Relaxed surfaces of RbZr2Ir3As2Pt2Al2 (P-3m1)

Miller indices refer to the conventional cell with roughly a = 4.3 Å, c = 14.2 Å. A slab's termination, or an adsorbate's site, needn't be the most stable one. Unless it was free, the lattice is the bulk crystal's, which may come from another functional.

A (0001) slab (4 Al, 4 As, 6 Ir, 4 Pt, 2 Rb and 4 Zr atoms), relaxed in r2SCAN:
24
Lattice="4.3089 0 0 0 7.4631 0 0 0 30.1164" pbc="T T F"
Rb 0 0.009 8.255
Pt 2.154 1.232 10.56
Pt 0 4.986 10.556
As 0 2.502 10.768
As 2.154 6.204 10.787
Zr 2.154 3.73 12.182
Zr 0 7.459 12.208
Ir 0 2.488 13.41
Ir 2.154 6.222 13.422
Al 2.154 1.246 14.125
Al 0 4.974 14.119
Ir 0 0.003 15.063
Ir 2.154 3.729 15.053
Al 0 2.486 15.991
Al 2.154 6.221 15.997
Ir 2.154 1.244 16.707
Ir 0 4.973 16.694
Zr 0 0.001 17.935
Zr 2.154 3.736 17.909
As 2.154 1.23 19.349
As 0 4.991 19.33
Pt 0 2.5 19.556
Pt 2.154 6.208 19.561
Rb 2.154 3.723 21.861

A (0001) slab (2 Al, 2 As, 3 Ir, 2 Pt, 1 Rb and 2 Zr atoms), relaxed in r2SCAN with the first 5 atoms held:
12
Lattice="4.3089 0 0 -2.1544 3.7316 0 0 0 27.499" pbc="T T F"
Al 2.154 1.244 11.506
Ir 0 0 12.441
Al 0 2.488 13.375
Ir 2.154 1.244 14.084
Zr 0 0 15.302
Pt 2.154 1.244 7.939
As 0 2.488 8.139
Zr 0 0 9.551
Ir 0 2.488 10.813
As 2.154 1.244 16.721
Pt 0 2.488 16.967
Rb 0 0 19.354
